Relaxed structures: Fm-3m CdO(100) on P43212 SiO2(001)

5 cells of CdO(100) on 1 of SiO2(001), with [031] along [100]; the film is strained by +1.0% and +1.0% in the plane and −0.8% along its normal. The learned potential PET-MAD placed the film on the substrate, for up to three pairs of terminations. DFT then relaxed up to 6 Å on each side of the interface, with the rest of the substrate held and the rest of the film rigid, and the same atoms of each slab alone.

The interface (50 Cd, 104 O and 27 Si atoms), relaxed in r2SCAN+rVV10:
181
Lattice="7.5179 0 0 0 7.5179 0 0 0 56" pbc="T T F"
O 5.375 6.281 7.286
O 0.592 6.908 7.662
Si 6.454 6.85 8.2
Si 1.914 6.713 8.47
O 6.214 0.906 8.732
O 0.964 2.485 8.689
O 2.803 0.404 8.931
O 2.409 5.284 8.892
Si 7.017 2.239 9.025
O 6.764 6.007 9.614
O 6.081 3.348 9.689
O 3.204 2.929 9.905
Si 2.874 1.401 10.236
Si 3.009 4.482 10.203
Si 6.018 4.818 10.404
O 4.439 5.111 10.614
O 4.156 0.876 11.063
O 1.549 1.097 11.127
O 1.935 4.715 11.375
O 6.809 4.719 11.816
O 6.627 0.901 11.939
Si 0.643 0.648 12.393
Si 5.066 0.898 12.378
Si 0.752 5.071 12.415
O 0.88 6.628 12.818
O 4.701 7.082 13.195
O 4.783 2.212 13.269
O 1.024 1.547 13.664
O 0.942 4.195 13.739
O 4.639 4.649 14.116
Si 4.401 3.117 14.541
Si 4.659 6.199 14.532
Si 1.319 2.858 14.551
O 2.869 2.878 14.966
O 3.323 6.575 15.343
O 5.971 6.494 15.418
O 5.306 2.735 15.813
O 0.436 2.817 15.888
O 0.89 6.638 16.265
Si 6.617 2.44 16.7
Si 2.44 6.617 16.68
Si 6.876 6.876 16.69
O 6.638 0.89 17.115
O 2.817 0.436 17.492
O 2.735 5.306 17.567
O 6.575 3.323 18.037
O 6.494 5.971 17.962
O 2.878 2.869 18.414
Si 2.858 1.319 18.829
Si 3.117 4.401 18.839
Si 6.199 4.659 18.849
O 4.649 4.639 19.264
O 4.195 0.942 19.641
O 1.547 1.024 19.716
O 2.212 4.783 20.111
O 7.082 4.701 20.186
O 6.628 0.88 20.562
Si 5.076 0.645 20.938
Si 0.647 0.635 20.996
Si 0.903 5.059 21
O 4.736 6.614 21.282
O 0.896 6.616 21.406
O 4.653 1.641 22.14
O 1.071 1.5 22.303
O 0.942 4.14 22.315
O 4.979 4.231 22.584
Si 4.82 5.835 22.692
Si 1.335 2.843 23.184
Si 4.471 2.821 23.228
O 3.35 6.048 23.39
O 6.047 6.603 23.393
O 2.897 2.914 23.606
O 0.929 6.221 24.376
O 0.445 2.806 24.526
Si 2.432 6.653 24.524
O 5.31 2.48 24.56
Si 6.866 6.532 24.803
O 6.931 0.547 25.389
Si 6.7 2.186 25.358
O 3.023 7.506 25.649
O 6.239 5.393 25.665
O 6.652 2.648 26.904
Cd 4.256 2.148 27.703
Cd 1.406 3.747 27.736
Cd 5.779 5.294 27.713
Cd 7.434 0.552 27.813
O 3.666 4.349 27.795
Cd 2.913 6.75 27.773
O 5.104 0.064 27.922
O 1.99 1.591 27.896
O 0.768 5.899 27.851
O 5.909 5.144 30.001
O 7.358 0.739 30.107
Cd 2.119 1.467 30.116
O 4.43 2.256 30.095
Cd 6.621 2.947 30.133
O 1.286 3.688 30.106
Cd 3.616 4.454 30.071
Cd 0.627 5.944 30.102
O 2.881 6.708 30.119
Cd 5.117 7.481 30.128
Cd 7.379 0.7 32.413
O 2.117 1.452 32.413
Cd 4.372 2.204 32.413
O 6.627 2.956 32.413
Cd 1.365 3.708 32.413
O 3.62 4.459 32.413
Cd 5.875 5.211 32.413
O 0.613 5.963 32.413
Cd 2.868 6.715 32.413
O 5.124 7.466 32.413
O 7.379 0.7 34.747
Cd 2.117 1.452 34.747
O 4.372 2.204 34.747
Cd 6.627 2.956 34.747
O 1.365 3.708 34.747
Cd 3.62 4.459 34.747
O 5.875 5.211 34.747
Cd 0.613 5.963 34.747
O 2.868 6.715 34.747
Cd 5.124 7.466 34.747
Cd 7.379 0.7 37.081
O 2.117 1.452 37.081
Cd 4.372 2.204 37.081
O 6.627 2.956 37.081
Cd 1.365 3.708 37.081
O 3.62 4.459 37.081
Cd 5.875 5.211 37.081
O 0.613 5.963 37.081
Cd 2.868 6.715 37.081
O 5.124 7.466 37.081
O 7.379 0.7 39.416
Cd 2.117 1.452 39.416
O 4.372 2.204 39.416
Cd 6.627 2.956 39.416
O 1.365 3.708 39.416
Cd 3.62 4.459 39.416
O 5.875 5.211 39.416
Cd 0.613 5.963 39.416
O 2.868 6.715 39.416
Cd 5.124 7.466 39.416
Cd 7.379 0.7 41.75
O 2.117 1.452 41.75
Cd 4.372 2.204 41.75
O 6.627 2.956 41.75
Cd 1.365 3.708 41.75
O 3.62 4.459 41.75
Cd 5.875 5.211 41.75
O 0.613 5.963 41.75
Cd 2.868 6.715 41.75
O 5.124 7.466 41.75
O 7.379 0.7 44.084
Cd 2.117 1.452 44.084
O 4.372 2.204 44.084
Cd 6.627 2.956 44.084
O 1.365 3.708 44.084
Cd 3.62 4.459 44.084
O 5.875 5.211 44.084
Cd 0.613 5.963 44.084
O 2.868 6.715 44.084
Cd 5.124 7.466 44.084
Cd 7.379 0.703 46.4
O 2.116 1.452 46.389
Cd 4.372 2.206 46.4
O 6.627 2.955 46.389
Cd 1.365 3.71 46.4
O 3.619 4.459 46.389
Cd 5.875 5.213 46.4
O 0.612 5.963 46.389
Cd 2.868 6.717 46.4
O 5.123 7.466 46.389
O 7.377 0.701 48.711
Cd 2.117 1.454 48.7
O 4.37 2.204 48.711
Cd 6.628 2.958 48.7
O 1.363 3.708 48.711
Cd 3.621 4.461 48.7
O 5.873 5.211 48.711
Cd 0.614 5.965 48.7
O 2.866 6.715 48.711
Cd 5.124 7.469 48.7

The strained slab of Fm-3m CdO(100) alone (50 Cd and 50 O atoms), relaxed in r2SCAN+rVV10:
100
Lattice="7.5179 0 0 0 7.5179 0 0 0 34.56" pbc="T T F"
Cd 7.381 0.702 6.827
O 2.116 1.453 6.817
Cd 4.374 2.205 6.827
O 6.627 2.956 6.817
Cd 1.367 3.709 6.827
O 3.62 4.46 6.817
Cd 5.878 5.213 6.827
O 0.613 5.963 6.817
Cd 2.87 6.716 6.827
O 5.123 7.467 6.817
O 7.378 0.701 9.137
Cd 2.117 1.452 9.129
O 4.371 2.204 9.137
Cd 6.628 2.956 9.129
O 1.364 3.708 9.137
Cd 3.62 4.459 9.129
O 5.874 5.211 9.137
Cd 0.613 5.963 9.129
O 2.867 6.715 9.137
Cd 5.124 7.466 9.129
Cd 7.379 0.7 11.445
O 2.117 1.452 11.445
Cd 4.372 2.204 11.445
O 6.627 2.956 11.445
Cd 1.365 3.708 11.445
O 3.62 4.459 11.445
Cd 5.876 5.211 11.445
O 0.613 5.963 11.445
Cd 2.869 6.715 11.445
O 5.124 7.466 11.445
O 7.379 0.7 13.78
Cd 2.117 1.452 13.78
O 4.372 2.204 13.78
Cd 6.627 2.956 13.78
O 1.365 3.708 13.78
Cd 3.62 4.459 13.78
O 5.876 5.211 13.78
Cd 0.613 5.963 13.78
O 2.869 6.715 13.78
Cd 5.124 7.466 13.78
Cd 7.379 0.7 16.114
O 2.117 1.452 16.114
Cd 4.372 2.204 16.114
O 6.627 2.956 16.114
Cd 1.365 3.708 16.114
O 3.62 4.459 16.114
Cd 5.876 5.211 16.114
O 0.613 5.963 16.114
Cd 2.869 6.715 16.114
O 5.124 7.466 16.114
O 7.379 0.7 18.448
Cd 2.117 1.452 18.448
O 4.372 2.204 18.448
Cd 6.627 2.956 18.448
O 1.365 3.708 18.448
Cd 3.62 4.459 18.448
O 5.876 5.211 18.448
Cd 0.613 5.963 18.448
O 2.869 6.715 18.448
Cd 5.124 7.466 18.448
Cd 7.379 0.7 20.782
O 2.117 1.452 20.782
Cd 4.372 2.204 20.782
O 6.627 2.956 20.782
Cd 1.365 3.708 20.782
O 3.62 4.459 20.782
Cd 5.876 5.211 20.782
O 0.613 5.963 20.782
Cd 2.869 6.715 20.782
O 5.124 7.466 20.782
O 7.379 0.7 23.117
Cd 2.117 1.452 23.117
O 4.372 2.204 23.117
Cd 6.627 2.956 23.117
O 1.365 3.708 23.117
Cd 3.62 4.459 23.117
O 5.876 5.211 23.117
Cd 0.613 5.963 23.117
O 2.869 6.715 23.117
Cd 5.124 7.466 23.117
Cd 7.379 0.703 25.432
O 2.116 1.452 25.422
Cd 4.372 2.206 25.432
O 6.627 2.955 25.422
Cd 1.365 3.71 25.432
O 3.62 4.459 25.422
Cd 5.875 5.213 25.432
O 0.613 5.963 25.422
Cd 2.868 6.717 25.432
O 5.123 7.466 25.422
O 7.377 0.701 27.743
Cd 2.117 1.454 27.733
O 4.37 2.204 27.743
Cd 6.628 2.958 27.733
O 1.363 3.708 27.743
Cd 3.621 4.461 27.733
O 5.873 5.211 27.743
Cd 0.614 5.965 27.733
O 2.866 6.715 27.743
Cd 5.125 7.469 27.733

The interface (50 Cd, 104 O and 27 Si atoms), relaxed in r2SCAN+rVV10:
181
Lattice="7.5179 0 0 0 7.5179 0 0 0 56" pbc="T T F"
O 5.362 2.46 7.078
O 1.408 6.568 7.384
O 4.327 6.55 7.399
Si 0.092 6.738 8.205
Si 3.007 6.715 8.152
Si 6.203 2.048 8.254
O 6.999 0.648 8.482
O 2.707 0.671 8.846
O 6.93 5.551 8.96
O 2.679 5.613 9.357
O 6.626 2.971 9.498
O 2.98 3.033 9.943
Si 6.444 4.473 10.101
Si 2.875 1.45 10.226
Si 3.311 4.554 10.375
O 4.925 4.738 10.532
O 4.233 0.964 10.978
O 1.582 1.106 11.135
O 7.46 4.637 11.326
O 2.582 4.826 11.803
O 6.636 0.861 11.919
Si 5.082 0.899 12.347
Si 0.655 0.649 12.362
Si 1.095 5.084 12.383
O 0.88 6.628 12.784
O 4.783 2.212 13.235
O 4.701 7.082 13.161
O 1.024 1.547 13.631
O 0.942 4.195 13.705
O 4.639 4.649 14.082
Si 1.319 2.858 14.517
Si 4.401 3.117 14.507
Si 4.659 6.199 14.498
O 2.869 2.878 14.932
O 3.323 6.575 15.309
O 5.971 6.494 15.384
O 5.306 2.735 15.779
O 0.436 2.817 15.854
O 0.89 6.638 16.231
Si 2.44 6.617 16.646
Si 6.617 2.44 16.666
Si 6.876 6.876 16.656
O 6.638 0.89 17.081
O 2.817 0.436 17.458
O 2.735 5.306 17.533
O 6.494 5.971 17.928
O 6.575 3.323 18.003
O 2.878 2.869 18.38
Si 2.858 1.319 18.795
Si 3.117 4.401 18.805
Si 6.199 4.659 18.814
O 4.649 4.639 19.23
O 4.195 0.942 19.607
O 1.547 1.024 19.682
O 2.212 4.783 20.077
O 7.082 4.701 20.152
O 6.628 0.88 20.529
Si 5.084 1.128 20.93
Si 0.646 0.679 20.956
Si 0.901 5.106 20.959
O 4.779 2.66 21.371
O 0.86 6.657 21.373
O 4.671 0.052 22.075
O 1.101 1.638 22.158
O 1.013 4.297 22.357
O 4.656 4.994 22.708
Si 4.561 3.374 22.813
Si 1.492 2.906 23.073
Si 4.367 6.496 23.238
O 3.082 2.97 23.339
O 2.763 6.661 23.588
O 5.721 2.72 23.695
O 0.733 2.807 24.468
O 0.279 6.787 24.572
O 5.184 6.822 24.587
Si 1.714 6.126 24.659
Si 6.702 2.781 24.998
Si 6.476 7.183 25.505
O 6.589 1.286 25.671
O 2.139 5.147 25.753
O 6.331 4.001 25.901
O 6.458 6.644 27.02
Cd 5.772 3.867 27.926
Cd 1.47 5.358 27.877
O 2.013 0.136 27.978
Cd 7.393 1.087 27.993
Cd 2.856 2.451 28.005
Cd 4.249 6.98 27.961
O 4.94 1.648 28.093
O 0.747 3.185 28.1
O 3.717 4.774 28.152
O 5.917 4 30.244
Cd 2.085 0.183 30.275
O 7.312 0.883 30.278
Cd 5.084 1.691 30.324
Cd 0.608 3.22 30.326
Cd 3.605 4.701 30.341
O 1.271 5.506 30.256
Cd 6.601 6.204 30.34
O 4.409 6.934 30.314
O 2.837 2.428 30.369
O 2.093 0.192 32.622
Cd 7.356 0.943 32.622
O 5.1 1.695 32.622
Cd 2.845 2.447 32.622
O 0.589 3.199 32.622
Cd 5.852 3.95 32.622
O 3.597 4.702 32.622
Cd 1.341 5.454 32.622
O 6.604 6.206 32.622
Cd 4.348 6.958 32.622
Cd 2.093 0.192 34.957
O 7.356 0.943 34.957
Cd 5.1 1.695 34.957
O 2.845 2.447 34.957
Cd 0.589 3.199 34.957
O 5.852 3.95 34.957
Cd 3.597 4.702 34.957
O 1.341 5.454 34.957
Cd 6.604 6.206 34.957
O 4.348 6.958 34.957
O 2.093 0.192 37.291
Cd 7.356 0.943 37.291
O 5.1 1.695 37.291
Cd 2.845 2.447 37.291
O 0.589 3.199 37.291
Cd 5.852 3.95 37.291
O 3.597 4.702 37.291
Cd 1.341 5.454 37.291
O 6.604 6.206 37.291
Cd 4.348 6.958 37.291
Cd 2.093 0.192 39.625
O 7.356 0.943 39.625
Cd 5.1 1.695 39.625
O 2.845 2.447 39.625
Cd 0.589 3.199 39.625
O 5.852 3.95 39.625
Cd 3.597 4.702 39.625
O 1.341 5.454 39.625
Cd 6.604 6.206 39.625
O 4.348 6.958 39.625
O 2.093 0.192 41.959
Cd 7.356 0.943 41.959
O 5.1 1.695 41.959
Cd 2.845 2.447 41.959
O 0.589 3.199 41.959
Cd 5.852 3.95 41.959
O 3.597 4.702 41.959
Cd 1.341 5.454 41.959
O 6.604 6.206 41.959
Cd 4.348 6.958 41.959
Cd 2.093 0.192 44.294
O 7.356 0.943 44.294
Cd 5.1 1.695 44.294
O 2.845 2.447 44.294
Cd 0.589 3.199 44.294
O 5.852 3.95 44.294
Cd 3.597 4.702 44.294
O 1.341 5.454 44.294
Cd 6.604 6.206 44.294
O 4.348 6.958 44.294
O 2.092 0.192 46.599
Cd 7.355 0.941 46.609
O 5.099 1.695 46.599
Cd 2.845 2.445 46.609
O 0.589 3.199 46.599
Cd 5.852 3.948 46.609
O 3.596 4.702 46.599
Cd 1.341 5.452 46.609
O 6.603 6.206 46.599
Cd 4.348 6.955 46.609
Cd 2.094 0.189 48.91
O 7.353 0.943 48.92
Cd 5.101 1.693 48.91
O 2.843 2.446 48.92
Cd 0.59 3.197 48.91
O 5.85 3.95 48.92
Cd 3.597 4.7 48.91
O 1.339 5.454 48.92
Cd 6.604 6.204 48.91
O 4.346 6.957 48.92
